Relaxed structures from a DFT study of N on C's site at the threading edge (a-type) dislocation in SiC (P63mc)

They can include metastable forms and reference structures, such as a clean host or a free molecule. Learned potentials proposed many of the starting structures, and made any amorphous part.

The defect in the dipole's cell (C239NSi240, charge +1), relaxed in r2SCAN:
480
Lattice="13.9724 -16.1839 0.0157 16.7774 16.1839 -0.0009 0 0 10.0766" pbc="T T T"
Si 3.008 -3.272 0.006
Si 8.9 -3.333 0.008
Si 9.939 -0.524 0.005
Si 26.505 -0.405 0.012
Si 23.35 -0.294 0.015
Si 4.048 2.111 0.011
Si 7.644 2.099 0.022
Si 9.006 4.915 0.001
Si 21.185 5.191 0.008
Si 16.812 13.044 0.001
Si 13.749 13.077 -0.001
Si 4.804 -0.774 0.077
Si 7.109 -0.804 0.111
Si 19.102 -0.237 0.062
C 5.956 -3.476 1.849
N 18.767 -0.097 1.825
C 19.713 2.548 1.841
C 14.847 -13.964 1.9
C 10.431 -11.252 1.89
C 13.499 -11.272 1.898
C 16.63 -11.307 1.908
C 9.002 -8.593 1.883
C 12.04 -8.605 1.892
C 15.12 -8.581 1.9
C 18.235 -8.556 1.906
C 21.331 -8.536 1.909
C 7.482 -6.014 1.876
C 10.504 -5.963 1.886
C 13.531 -5.903 1.893
C 16.624 -5.828 1.897
C 22.902 -5.762 1.906
C 19.761 -5.711 1.911
C 8.905 -3.368 1.884
C 3.022 -3.267 1.888
C 11.85 -3.224 1.894
C 14.881 -3.162 1.894
C 24.621 -3.08 1.91
C 18.023 -3.013 1.894
C 21.396 -2.941 1.891
C 7.293 -0.761 1.936
C 4.675 -0.682 1.927
C 1.836 -0.494 1.876
C 10.026 -0.545 1.884
C 12.955 -0.455 1.886
C 15.945 -0.393 1.888
C 26.54 -0.413 1.902
C 29.593 -0.444 1.899
C 23.455 -0.309 1.897
C 4.106 2.099 1.897
C 7.502 2.059 1.904
C 10.769 2.214 1.892
C 13.87 2.298 1.878
C 25.496 2.303 1.885
C 28.518 2.251 1.894
C 16.842 2.392 1.859
C 22.62 2.506 1.853
C 5.819 4.82 1.893
C 8.974 4.888 1.9
C 12.099 4.973 1.89
C 15.153 5.034 1.88
C 24.206 5.034 1.877
C 18.148 5.104 1.871
C 21.176 5.119 1.883
C 22.722 7.64 1.879
C 10.47 7.67 1.892
C 13.562 7.696 1.887
C 16.609 7.715 1.881
C 19.649 7.686 1.879
C 21.199 10.211 1.874
C 18.177 10.327 1.883
C 12.057 10.384 1.889
C 15.138 10.375 1.886
C 16.819 13.029 1.888
C 13.767 13.061 1.889
Si 13.215 -14.86 2.529
Si 11.925 -12.16 2.526
Si 15.021 -12.181 2.524
Si 10.503 -9.491 2.525
Si 13.568 -9.491 2.526
Si 16.672 -9.488 2.526
Si 19.788 -9.505 2.526
Si 9.001 -6.859 2.523
Si 5.946 -6.824 2.522
Si 12.03 -6.838 2.524
Si 15.096 -6.779 2.524
Si 18.216 -6.704 2.527
Si 21.326 -6.677 2.532
Si 4.449 -4.253 2.515
Si 7.452 -4.298 2.515
Si 10.419 -4.214 2.521
Si 13.406 -4.121 2.522
Si 16.506 -4.021 2.523
Si 26.147 -4.012 2.537
Si 19.729 -3.835 2.541
Si 5.974 -1.775 2.511
Si 8.722 -1.623 2.52
Si 3.19 -1.506 2.534
Si 11.558 -1.44 2.517
Si 14.53 -1.378 2.509
Si 24.938 -1.306 2.545
Si 28.012 -1.348 2.534
Si 17.604 -1.233 2.473
Si 5.71 0.975 2.471
Si 9.276 1.175 2.504
Si 2.372 1.255 2.506
Si 12.425 1.32 2.509
Si 15.451 1.391 2.502
Si 26.934 1.358 2.53
Si 18.367 1.525 2.469
Si 23.944 1.451 2.539
Si 4.21 3.916 2.502
Si 7.417 3.896 2.501
Si 10.587 4.019 2.509
Si 13.674 4.09 2.511
Si 25.657 4.073 2.525
Si 16.689 4.161 2.508
Si 22.677 4.248 2.534
Si 19.662 4.288 2.53
Si 8.927 6.724 2.516
Si 12.034 6.776 2.517
Si 15.098 6.81 2.516
Si 18.125 6.843 2.52
Si 21.179 6.843 2.524
Si 24.239 6.768 2.524
Si 19.665 9.412 2.521
Si 10.485 9.487 2.52
Si 13.589 9.482 2.518
Si 16.64 9.471 2.52
Si 15.261 12.146 2.52
Si 18.269 12.077 2.522
Si 17.066 14.804 2.517
Si 22.986 -3.953 2.552
Si 22.018 -1.316 2.665
Si 21.154 1.913 2.673
C 5.955 -1.865 4.327
C 13.263 -14.865 4.428
C 11.945 -12.169 4.422
C 15.038 -12.185 4.424
C 10.509 -9.502 4.416
C 13.576 -9.498 4.421
C 16.678 -9.491 4.428
C 19.791 -9.519 4.435
C 9.003 -6.872 4.406
C 5.943 -6.834 4.402
C 12.029 -6.85 4.415
C 15.093 -6.788 4.424
C 18.218 -6.711 4.433
C 21.328 -6.69 4.439
C 4.442 -4.282 4.387
C 7.453 -4.329 4.391
C 10.416 -4.24 4.404
C 13.389 -4.133 4.416
C 16.494 -4.035 4.427
C 26.166 -4.019 4.436
C 19.735 -3.826 4.442
C 8.75 -1.701 4.4
C 3.234 -1.528 4.408
C 11.521 -1.468 4.411
C 14.495 -1.402 4.406
C 28.067 -1.36 4.427
C 17.608 -1.299 4.361
C 21.998 -1.293 4.4
C 24.991 -1.308 4.431
C 5.657 1.056 4.416
C 9.254 1.175 4.421
C 2.41 1.259 4.417
C 12.378 1.308 4.415
C 26.98 1.347 4.422
C 15.403 1.383 4.406
C 23.981 1.424 4.416
C 18.314 1.556 4.374
C 21.135 1.692 4.385
C 4.213 3.925 4.412
C 7.409 3.869 4.415
C 10.575 4.006 4.414
C 13.657 4.075 4.411
C 25.667 4.06 4.418
C 16.674 4.155 4.404
C 22.68 4.22 4.409
C 19.651 4.275 4.405
C 8.921 6.708 4.419
C 12.031 6.763 4.416
C 15.094 6.8 4.41
C 18.119 6.837 4.402
C 21.176 6.833 4.4
C 24.24 6.761 4.408
C 19.662 9.4 4.399
C 10.49 9.471 4.423
C 13.596 9.473 4.415
C 16.646 9.464 4.407
C 15.285 12.136 4.411
C 18.287 12.066 4.401
C 17.119 14.788 4.412
C 22.987 -3.978 4.46
Si 14.879 -13.97 5.048
Si 10.446 -11.261 5.046
Si 13.514 -11.281 5.045
Si 16.636 -11.314 5.041
Si 9.004 -8.601 5.045
Si 12.043 -8.615 5.044
Si 15.12 -8.593 5.043
Si 18.236 -8.573 5.045
Si 21.33 -8.554 5.048
Si 7.479 -6.032 5.042
Si 10.498 -5.98 5.043
Si 13.519 -5.916 5.042
Si 16.611 -5.85 5.044
Si 19.765 -5.739 5.045
Si 5.952 -3.522 5.046
Si 8.894 -3.423 5.048
Si 3.047 -3.282 5.035
Si 11.818 -3.243 5.041
Si 14.848 -3.179 5.041
Si 18.007 -3.071 5.039
Si 4.789 -0.701 5.002
Si 12.883 -0.467 5.045
Si 15.847 -0.369 5.041
Si 23.515 -0.336 5.037
Si 7.489 2.015 5.038
Si 4.106 2.112 5.023
Si 10.739 2.208 5.036
Si 28.556 2.242 5.049
Si 13.824 2.291 5.038
Si 16.789 2.41 5.042
Si 19.727 2.544 5.041
Si 22.612 2.468 5.042
Si 5.817 4.805 5.031
Si 8.963 4.864 5.027
Si 12.085 4.962 5.033
Si 15.137 5.031 5.036
Si 24.21 5.028 5.047
Si 18.141 5.109 5.043
Si 21.179 5.114 5.035
Si 22.72 7.635 5.041
Si 10.471 7.654 5.035
Si 13.562 7.69 5.036
Si 16.609 7.714 5.037
Si 19.649 7.682 5.038
Si 21.197 10.199 5.04
Si 18.187 10.322 5.036
Si 12.071 10.375 5.038
Si 15.153 10.37 5.038
Si 16.853 13.021 5.037
Si 13.805 13.055 5.037
Si 22.915 -5.786 5.057
Si 24.653 -3.085 5.054
Si 21.44 -2.945 5.069
Si 7.265 -1.023 5.097
Si 9.953 -0.562 5.062
Si 1.915 -0.503 5.058
Si 29.662 -0.453 5.055
Si 26.611 -0.423 5.05
Si 18.647 -0.065 5.114
Si 25.529 2.29 5.051
C 14.867 -13.966 6.943
C 13.505 -11.269 6.935
C 16.628 -11.305 6.936
C 10.441 -11.247 6.932
C 9.006 -8.579 6.924
C 12.041 -8.596 6.931
C 15.117 -8.583 6.936
C 18.235 -8.572 6.944
C 21.332 -8.548 6.947
C 7.484 -6 6.916
C 10.495 -5.947 6.924
C 13.521 -5.896 6.932
C 16.615 -5.843 6.94
C 19.753 -5.738 6.945
C 5.952 -3.5 6.907
C 8.868 -3.352 6.913
C 3.039 -3.28 6.904
C 11.813 -3.219 6.924
C 14.859 -3.162 6.929
C 18.005 -3.061 6.938
C 5.13 -0.784 6.876
C 6.769 -0.809 6.889
C 2.036 -0.508 6.94
C 9.8 -0.549 6.939
C 12.861 -0.465 6.929
C 29.681 -0.451 6.943
C 15.902 -0.407 6.918
C 26.604 -0.419 6.94
C 18.937 -0.305 6.891
C 23.554 -0.335 6.92
C 4.107 2.116 6.927
C 7.58 2.09 6.936
C 10.789 2.229 6.932
C 28.544 2.248 6.938
C 13.869 2.296 6.927
C 25.52 2.301 6.935
C 16.86 2.371 6.922
C 22.63 2.544 6.903
C 19.735 2.573 6.906
C 5.828 4.799 6.932
C 8.991 4.901 6.923
C 12.106 4.985 6.925
C 15.16 5.035 6.922
C 18.155 5.119 6.918
C 24.209 5.055 6.924
C 21.179 5.171 6.902
C 10.469 7.68 6.931
C 13.565 7.704 6.926
C 16.612 7.726 6.92
C 19.646 7.709 6.913
C 22.723 7.668 6.916
C 21.196 10.221 6.913
C 18.182 10.337 6.916
C 12.055 10.395 6.932
C 15.146 10.385 6.925
C 16.847 13.032 6.92
C 13.781 13.066 6.926
C 22.883 -5.742 6.957
C 24.601 -3.066 6.95
C 21.313 -2.876 6.97
Si 4.578 -2.493 7.546
Si 22.331 0.845 7.547
Si 21.195 3.48 7.548
Si 16.521 -13.109 7.57
Si 13.359 -13.047 7.569
Si 11.992 -10.368 7.565
Si 15.083 -10.387 7.565
Si 18.227 -10.429 7.567
Si 8.968 -10.312 7.566
Si 7.489 -7.713 7.563
Si 10.523 -7.702 7.564
Si 13.567 -7.689 7.563
Si 16.662 -7.668 7.564
Si 19.776 -7.611 7.567
Si 22.876 -7.592 7.574
Si 5.956 -5.183 7.563
Si 8.961 -5.097 7.567
Si 11.966 -5.004 7.561
Si 15.022 -4.965 7.561
Si 18.135 -4.886 7.56
Si 24.491 -4.867 7.57
Si 21.315 -4.779 7.572
Si 7.339 -2.547 7.569
Si 10.241 -2.33 7.563
Si 13.25 -2.256 7.559
Si 16.325 -2.2 7.555
Si 26.259 -2.192 7.569
Si 19.516 -2.071 7.559
Si 23.081 -2.081 7.57
Si 3.756 0.341 7.567
Si 8.082 0.338 7.586
Si 0.562 0.447 7.561
Si 11.222 0.454 7.567
Si 14.274 0.52 7.562
Si 25.163 0.537 7.569
Si 28.213 0.48 7.572
Si 17.267 0.616 7.571
Si 20.115 0.894 7.56
Si 5.835 2.928 7.569
Si 9.117 3.093 7.557
Si 12.268 3.196 7.558
Si 27.076 3.174 7.568
Si 15.307 3.265 7.559
Si 24.133 3.326 7.562
Si 18.248 3.394 7.559
Si 7.385 5.774 7.554
Si 10.516 5.861 7.554
Si 13.608 5.92 7.556
Si 16.637 5.979 7.558
Si 19.658 5.996 7.559
Si 22.716 5.957 7.562
Si 21.189 8.511 7.56
Si 12.019 8.597 7.556
Si 15.096 8.615 7.557
Si 18.141 8.595 7.557
Si 19.728 11.16 7.556
Si 13.635 11.286 7.556
Si 16.704 11.264 7.556
Si 18.424 13.903 7.556
Si 15.383 13.961 7.555
C 8.955 -10.308 9.447
C 7.491 -7.699 9.443
C 5.96 -5.153 9.434
C 8.979 -5.079 9.449
C 4.521 -2.478 9.429
C 7.398 -2.504 9.434
C 3.566 0.37 9.435
C 8.282 0.377 9.441
C 11.337 0.476 9.448
C 14.378 0.534 9.448
C 17.428 0.611 9.441
C 22.032 0.852 9.445
C 15.354 3.276 9.44
C 24.098 3.325 9.434
C 18.289 3.389 9.425
C 21.198 3.525 9.416
C 13.624 5.929 9.449
C 16.651 5.979 9.442
C 19.661 6.009 9.439
C 22.718 5.971 9.44
C 21.193 8.521 9.441
C 15.094 8.62 9.449
C 18.138 8.6 9.444
C 19.714 11.165 9.445
C 16.686 11.273 9.45
C 18.373 13.914 9.447
C 14.434 -15.724 9.461
C 16.492 -13.098 9.473
C 13.32 -13.037 9.463
C 11.977 -10.359 9.457
C 15.072 -10.378 9.466
C 18.228 -10.426 9.474
C 10.524 -7.694 9.452
C 13.569 -7.677 9.46
C 16.666 -7.657 9.467
C 19.776 -7.594 9.474
C 22.877 -7.582 9.476
C 11.983 -4.986 9.456
C 15.04 -4.947 9.459
C 18.148 -4.865 9.465
C 24.477 -4.858 9.472
C 21.313 -4.769 9.477
C 10.295 -2.305 9.452
C 13.304 -2.236 9.455
C 16.375 -2.177 9.457
C 26.209 -2.186 9.471
C 23.028 -2.083 9.476
C 19.557 -2.035 9.501
C 25.03 0.55 9.465
C 28.126 0.49 9.464
C 20.394 0.877 9.466
C 5.841 2.889 9.467
C 9.153 3.11 9.464
C 12.313 3.21 9.453
C 27.036 3.185 9.455
C 7.387 5.78 9.461
C 10.529 5.873 9.458
C 12.018 8.605 9.454
C 13.616 11.294 9.452
C 15.333 13.969 9.45
Si 14.816 -13.96 10.087
Si 13.485 -11.262 10.085
Si 16.612 -11.3 10.087
Si 10.421 -11.237 10.083
Si 8.999 -8.571 10.082
Si 12.035 -8.589 10.082
Si 15.113 -8.576 10.083
Si 18.233 -8.567 10.084
Si 21.332 -8.539 10.088
Si 7.483 -5.978 10.081
Si 10.502 -5.939 10.081
Si 13.53 -5.885 10.08
Si 16.622 -5.832 10.078
Si 19.754 -5.736 10.086
Si 22.886 -5.738 10.083
Si 5.952 -3.436 10.064
Si 11.847 -3.2 10.082
Si 14.889 -3.147 10.077
Si 24.58 -3.055 10.087
Si 18.028 -3.047 10.072
Si 21.33 -2.908 10.072
Si 1.905 -0.496 10.07
Si 12.947 -0.446 10.077
Si 15.992 -0.386 10.073
Si 29.597 -0.44 10.089
Si 10.841 2.243 10.077
Si 13.921 2.312 10.07
Si 25.467 2.315 10.081
Si 28.493 2.257 10.085
Si 16.915 2.389 10.059
Si 22.57 2.535 10.061
Si 19.813 2.572 10.052
Si 5.828 4.798 10.071
Si 12.124 4.998 10.074
Si 15.179 5.049 10.071
Si 18.179 5.123 10.071
Si 24.191 5.055 10.076
Si 10.476 7.689 10.073
Si 13.569 7.714 10.074
Si 16.617 7.732 10.075
Si 19.651 7.724 10.079
Si 22.727 7.68 10.08
Si 21.2 10.243 10.078
Si 18.172 10.342 10.078
Si 12.048 10.404 10.073
Si 15.136 10.393 10.075

The defect in the dipole's cell (C239NSi240, charge +1), relaxed in r2SCAN:
480
Lattice="13.9724 -16.1839 0.0157 16.7774 16.1839 -0.0009 0 0 10.0766" pbc="T T T"
Si 3.011 -3.27 0.006
Si 8.905 -3.333 0.009
Si 11.853 -3.201 0.008
Si 9.947 -0.524 0.008
Si 12.959 -0.446 0.007
Si 16.018 -0.385 0.011
Si 23.328 -0.295 0.02
Si 4.048 2.112 0.01
Si 7.647 2.1 0.023
Si 10.846 2.243 0.004
Si 9.008 4.916 0.002
Si 21.186 5.194 0.007
Si 4.809 -0.771 0.076
Si 7.116 -0.803 0.112
Si 19.165 -0.253 0.063
C 5.961 -3.472 1.85
C 19.717 2.592 1.849
C 14.842 -13.964 1.899
C 10.425 -11.256 1.889
C 13.495 -11.275 1.898
C 16.628 -11.307 1.908
C 8.999 -8.598 1.883
C 12.038 -8.608 1.892
C 15.118 -8.586 1.9
C 18.237 -8.557 1.906
C 21.334 -8.533 1.909
C 7.485 -6.012 1.876
C 10.506 -5.966 1.887
C 13.533 -5.905 1.895
C 16.622 -5.84 1.898
C 19.766 -5.714 1.91
C 22.899 -5.749 1.901
C 8.912 -3.369 1.884
C 3.026 -3.264 1.887
C 11.856 -3.226 1.896
C 14.891 -3.164 1.898
C 18.026 -3.051 1.902
C 24.619 -3.078 1.903
C 21.388 -2.912 1.916
C 7.305 -0.763 1.935
C 4.68 -0.678 1.927
C 1.836 -0.492 1.875
C 10.037 -0.547 1.887
C 12.974 -0.456 1.892
C 15.986 -0.39 1.898
C 26.521 -0.415 1.898
C 29.587 -0.445 1.897
C 23.405 -0.317 1.924
C 18.974 -0.14 1.896
C 4.103 2.103 1.897
C 7.501 2.059 1.904
C 10.773 2.214 1.895
C 28.51 2.248 1.892
C 13.878 2.299 1.886
C 25.484 2.298 1.881
C 16.85 2.4 1.867
C 22.59 2.482 1.856
C 5.819 4.821 1.894
C 8.976 4.89 1.901
C 12.101 4.976 1.892
C 15.155 5.039 1.883
C 24.194 5.024 1.876
C 18.149 5.115 1.874
C 21.18 5.132 1.88
C 22.725 7.645 1.877
C 10.469 7.676 1.892
C 13.563 7.7 1.887
C 16.61 7.721 1.882
C 19.652 7.692 1.879
C 21.202 10.215 1.874
C 18.179 10.331 1.883
C 12.058 10.388 1.887
C 15.14 10.379 1.885
C 16.82 13.032 1.886
C 13.767 13.062 1.886
Si 13.21 -14.86 2.527
Si 11.92 -12.162 2.525
Si 15.018 -12.182 2.524
Si 10.5 -9.494 2.524
Si 13.566 -9.494 2.526
Si 16.672 -9.489 2.526
Si 19.79 -9.504 2.526
Si 9.002 -6.862 2.523
Si 5.949 -6.821 2.522
Si 12.031 -6.84 2.524
Si 15.096 -6.785 2.525
Si 18.216 -6.706 2.526
Si 21.328 -6.675 2.529
Si 7.457 -4.296 2.515
Si 4.453 -4.25 2.515
Si 10.424 -4.216 2.522
Si 13.413 -4.12 2.524
Si 16.511 -4.033 2.524
Si 26.149 -4.01 2.531
Si 22.985 -3.937 2.539
Si 19.721 -3.841 2.538
Si 5.982 -1.77 2.511
Si 8.732 -1.626 2.521
Si 3.193 -1.502 2.534
Si 11.572 -1.441 2.521
Si 14.56 -1.376 2.515
Si 17.672 -1.26 2.506
Si 24.915 -1.31 2.538
Si 28.003 -1.348 2.53
Si 5.704 0.984 2.473
Si 9.279 1.173 2.506
Si 2.369 1.257 2.506
Si 12.434 1.32 2.514
Si 15.468 1.393 2.51
Si 26.923 1.356 2.526
Si 18.391 1.538 2.489
Si 23.928 1.452 2.533
Si 4.208 3.919 2.502
Si 7.418 3.898 2.501
Si 10.59 4.019 2.511
Si 13.679 4.092 2.515
Si 25.648 4.07 2.521
Si 16.695 4.166 2.511
Si 22.659 4.23 2.528
Si 19.67 4.302 2.526
Si 8.929 6.725 2.516
Si 12.036 6.779 2.517
Si 15.101 6.813 2.518
Si 18.127 6.849 2.52
Si 21.183 6.848 2.523
Si 24.234 6.762 2.522
Si 19.668 9.416 2.521
Si 10.485 9.494 2.516
Si 13.591 9.484 2.517
Si 16.642 9.474 2.52
Si 15.263 12.148 2.518
Si 18.272 12.08 2.521
Si 17.064 14.805 2.516
Si 21.111 1.813 2.65
Si 21.855 -1.211 2.658
C 5.959 -1.861 4.327
C 13.258 -14.866 4.426
C 11.941 -12.171 4.42
C 15.037 -12.185 4.424
C 10.507 -9.506 4.415
C 13.576 -9.5 4.421
C 16.68 -9.489 4.428
C 19.794 -9.516 4.435
C 9.004 -6.875 4.406
C 12.031 -6.852 4.416
C 5.946 -6.833 4.402
C 15.096 -6.79 4.425
C 18.224 -6.704 4.433
C 21.332 -6.683 4.436
C 4.446 -4.279 4.387
C 7.457 -4.328 4.391
C 10.421 -4.242 4.405
C 13.395 -4.135 4.419
C 16.501 -4.038 4.43
C 22.993 -3.959 4.449
C 26.17 -4.019 4.432
C 19.754 -3.8 4.439
C 8.757 -1.703 4.401
C 3.236 -1.525 4.408
C 11.527 -1.469 4.415
C 14.501 -1.403 4.412
C 28.058 -1.36 4.424
C 17.598 -1.305 4.397
N 22.035 -1.324 4.365
C 24.974 -1.318 4.421
C 5.653 1.062 4.417
C 9.256 1.175 4.423
C 2.407 1.261 4.416
C 12.38 1.309 4.42
C 26.971 1.343 4.419
C 15.405 1.383 4.415
C 23.968 1.407 4.409
C 18.303 1.578 4.397
C 21.129 1.639 4.393
C 4.213 3.928 4.411
C 7.41 3.87 4.415
C 10.576 4.008 4.416
C 13.659 4.078 4.415
C 25.66 4.052 4.415
C 16.673 4.162 4.409
C 22.672 4.206 4.404
C 19.659 4.271 4.402
C 8.923 6.711 4.419
C 12.031 6.767 4.417
C 15.095 6.804 4.412
C 18.122 6.837 4.403
C 21.179 6.834 4.4
C 24.238 6.754 4.407
C 19.665 9.403 4.399
C 10.489 9.481 4.42
C 13.598 9.476 4.414
C 16.649 9.466 4.407
C 15.287 12.137 4.409
C 18.29 12.069 4.4
C 17.116 14.79 4.411
Si 14.877 -13.97 5.047
Si 10.441 -11.265 5.045
Si 13.511 -11.282 5.044
Si 16.636 -11.312 5.041
Si 9.001 -8.605 5.044
Si 12.042 -8.617 5.044
Si 15.12 -8.593 5.044
Si 18.239 -8.57 5.046
Si 21.333 -8.552 5.048
Si 7.481 -6.032 5.042
Si 10.5 -5.983 5.044
Si 13.522 -5.917 5.044
Si 16.613 -5.85 5.046
Si 19.773 -5.733 5.046
Si 5.956 -3.52 5.046
Si 8.899 -3.425 5.049
Si 3.051 -3.28 5.035
Si 11.824 -3.244 5.043
Si 14.854 -3.179 5.044
Si 21.473 -2.943 5.049
Si 4.793 -0.697 5.002
Si 12.89 -0.467 5.049
Si 23.514 -0.351 5.015
Si 26.604 -0.423 5.047
Si 7.489 2.015 5.039
Si 4.105 2.115 5.023
Si 10.742 2.208 5.039
Si 28.551 2.24 5.047
Si 13.827 2.291 5.044
Si 25.52 2.283 5.049
Si 19.733 2.538 5.04
Si 22.594 2.454 5.034
Si 5.818 4.806 5.031
Si 8.965 4.864 5.028
Si 12.087 4.964 5.035
Si 15.138 5.035 5.039
Si 24.201 5.02 5.044
Si 18.147 5.106 5.043
Si 21.179 5.112 5.033
Si 22.721 7.634 5.04
Si 10.471 7.658 5.034
Si 13.564 7.692 5.037
Si 16.613 7.714 5.038
Si 19.652 7.683 5.038
Si 21.2 10.201 5.04
Si 18.191 10.323 5.036
Si 12.075 10.376 5.036
Si 15.156 10.371 5.037
Si 16.856 13.023 5.036
Si 13.808 13.055 5.035
Si 22.916 -5.779 5.053
Si 18.005 -3.064 5.052
Si 24.664 -3.091 5.054
Si 7.273 -1.028 5.1
Si 9.959 -0.563 5.064
Si 1.916 -0.502 5.057
Si 29.658 -0.452 5.053
Si 15.85 -0.371 5.053
Si 18.623 -0.045 5.126
Si 16.786 2.419 5.054
C 14.864 -13.966 6.941
C 10.437 -11.251 6.93
C 13.503 -11.271 6.934
C 16.627 -11.304 6.936
C 9.006 -8.581 6.923
C 12.04 -8.598 6.931
C 15.117 -8.584 6.937
C 18.237 -8.57 6.944
C 21.334 -8.545 6.947
C 7.487 -5.999 6.916
C 10.497 -5.948 6.925
C 13.524 -5.897 6.933
C 16.618 -5.844 6.942
C 19.759 -5.732 6.945
C 5.955 -3.498 6.907
C 8.873 -3.352 6.914
C 3.043 -3.278 6.904
C 11.818 -3.219 6.926
C 14.865 -3.163 6.934
C 18.01 -3.065 6.944
C 24.605 -3.066 6.948
C 21.33 -2.847 6.936
C 5.134 -0.782 6.876
C 6.773 -0.807 6.889
C 2.036 -0.507 6.939
C 9.805 -0.549 6.941
C 12.867 -0.464 6.934
C 29.677 -0.451 6.941
C 15.903 -0.404 6.931
C 26.594 -0.422 6.936
C 18.935 -0.3 6.897
C 23.527 -0.349 6.887
C 4.106 2.117 6.927
C 7.582 2.092 6.937
C 10.791 2.231 6.935
C 28.538 2.246 6.936
C 13.87 2.298 6.934
C 25.513 2.296 6.932
C 16.858 2.375 6.934
C 22.627 2.542 6.896
C 19.736 2.584 6.901
C 5.829 4.8 6.932
C 8.992 4.903 6.924
C 12.107 4.987 6.927
C 15.161 5.038 6.926
C 18.156 5.123 6.918
C 24.206 5.053 6.921
C 21.181 5.173 6.901
C 10.47 7.684 6.93
C 13.567 7.707 6.927
C 16.614 7.729 6.92
C 19.648 7.711 6.913
C 22.725 7.669 6.915
C 21.199 10.224 6.912
C 18.185 10.339 6.916
C 12.058 10.397 6.93
C 15.149 10.386 6.923
C 16.85 13.034 6.919
C 13.783 13.066 6.923
C 22.886 -5.736 6.952
Si 4.582 -2.491 7.546
Si 22.319 0.844 7.533
Si 21.194 3.482 7.549
Si 16.52 -13.108 7.57
Si 13.355 -13.048 7.568
Si 11.989 -10.37 7.565
Si 15.081 -10.388 7.565
Si 18.228 -10.429 7.567
Si 8.964 -10.314 7.565
Si 7.49 -7.713 7.563
Si 10.522 -7.704 7.564
Si 13.567 -7.69 7.564
Si 16.662 -7.668 7.565
Si 19.779 -7.609 7.567
Si 22.878 -7.59 7.572
Si 5.959 -5.181 7.563
Si 8.964 -5.097 7.567
Si 11.968 -5.005 7.563
Si 15.024 -4.965 7.563
Si 18.136 -4.885 7.564
Si 24.495 -4.867 7.568
Si 21.319 -4.772 7.563
Si 7.344 -2.546 7.57
Si 10.247 -2.33 7.564
Si 13.256 -2.256 7.562
Si 16.329 -2.197 7.564
Si 26.262 -2.194 7.567
Si 19.517 -2.065 7.551
Si 23.082 -2.083 7.568
Si 3.758 0.343 7.567
Si 8.087 0.339 7.587
Si 0.561 0.447 7.56
Si 11.227 0.454 7.57
Si 14.28 0.521 7.572
Si 25.15 0.533 7.558
Si 28.208 0.479 7.57
Si 17.268 0.621 7.588
Si 20.109 0.908 7.55
Si 5.837 2.929 7.57
Si 9.12 3.094 7.559
Si 12.271 3.196 7.562
Si 27.071 3.171 7.566
Si 15.309 3.268 7.569
Si 24.126 3.324 7.559
Si 18.249 3.398 7.562
Si 7.387 5.775 7.554
Si 10.518 5.863 7.555
Si 13.611 5.922 7.558
Si 16.639 5.98 7.56
Si 19.66 5.998 7.56
Si 22.715 5.958 7.561
Si 21.191 8.513 7.559
Si 12.022 8.597 7.555
Si 15.099 8.616 7.557
Si 18.144 8.597 7.557
Si 19.731 11.162 7.556
Si 13.639 11.287 7.554
Si 16.707 11.265 7.555
Si 18.426 13.904 7.555
Si 15.385 13.961 7.553
C 8.951 -10.31 9.446
C 7.493 -7.698 9.442
C 5.963 -5.15 9.435
C 8.982 -5.079 9.449
C 4.525 -2.476 9.429
C 7.403 -2.503 9.434
C 3.567 0.371 9.435
C 8.288 0.379 9.442
C 20.404 0.895 9.433
C 22.033 0.852 9.428
C 15.358 3.279 9.448
C 24.092 3.323 9.432
C 18.291 3.395 9.428
C 21.198 3.528 9.416
C 16.653 5.983 9.444
C 19.663 6.013 9.438
C 22.719 5.974 9.438
C 21.195 8.524 9.441
C 15.096 8.623 9.449
C 18.14 8.603 9.444
C 19.716 11.168 9.445
C 16.689 11.275 9.449
C 18.375 13.915 9.446
C 15.334 13.968 9.448
C 14.432 -15.725 9.46
C 16.489 -13.098 9.473
C 13.315 -13.039 9.462
C 11.974 -10.362 9.457
C 15.07 -10.38 9.466
C 18.228 -10.426 9.473
C 10.523 -7.696 9.452
C 13.568 -7.679 9.461
C 16.666 -7.66 9.467
C 19.778 -7.592 9.474
C 22.877 -7.578 9.474
C 11.986 -4.987 9.458
C 15.043 -4.949 9.462
C 18.15 -4.868 9.466
C 24.479 -4.857 9.468
C 21.317 -4.759 9.475
C 10.3 -2.305 9.453
C 13.311 -2.237 9.459
C 16.387 -2.179 9.464
C 26.209 -2.188 9.466
C 19.581 -2.052 9.477
C 23.026 -2.083 9.473
C 11.344 0.476 9.451
C 14.389 0.534 9.458
C 25.014 0.54 9.462
C 28.119 0.487 9.462
C 17.443 0.613 9.454
C 5.841 2.89 9.467
C 9.156 3.112 9.466
C 12.316 3.212 9.458
C 27.03 3.181 9.452
C 7.388 5.782 9.461
C 10.53 5.876 9.459
C 13.626 5.932 9.452
C 12.02 8.607 9.454
C 13.618 11.295 9.45
Si 14.813 -13.961 10.086
Si 13.481 -11.264 10.084
Si 16.61 -11.3 10.087
Si 10.417 -11.24 10.082
Si 8.997 -8.573 10.081
Si 12.034 -8.59 10.082
Si 15.111 -8.578 10.083
Si 18.233 -8.567 10.084
Si 21.333 -8.538 10.087
Si 7.486 -5.977 10.081
Si 10.504 -5.94 10.082
Si 13.532 -5.886 10.081
Si 16.624 -5.835 10.08
Si 19.754 -5.735 10.084
Si 22.887 -5.734 10.078
Si 5.956 -3.434 10.064
Si 14.898 -3.146 10.081
Si 24.581 -3.054 10.08
Si 18.04 -3.048 10.077
Si 21.323 -2.896 10.074
Si 1.905 -0.496 10.068
Si 26.497 -0.408 10.083
Si 29.594 -0.441 10.087
Si 13.928 2.313 10.078
Si 25.458 2.312 10.076
Si 28.488 2.255 10.083
Si 16.925 2.388 10.069
Si 22.563 2.532 10.061
Si 19.812 2.573 10.062
Si 5.828 4.799 10.071
Si 12.127 4.999 10.076
Si 15.182 5.051 10.075
Si 18.181 5.126 10.075
Si 24.187 5.053 10.076
Si 10.477 7.691 10.072
Si 13.572 7.716 10.074
Si 16.619 7.733 10.076
Si 19.653 7.726 10.079
Si 22.729 7.682 10.079
Si 21.204 10.245 10.078
Si 18.175 10.344 10.078
Si 12.051 10.405 10.07
Si 15.139 10.394 10.074
Si 16.815 13.045 10.076
Si 13.751 13.077 10.072
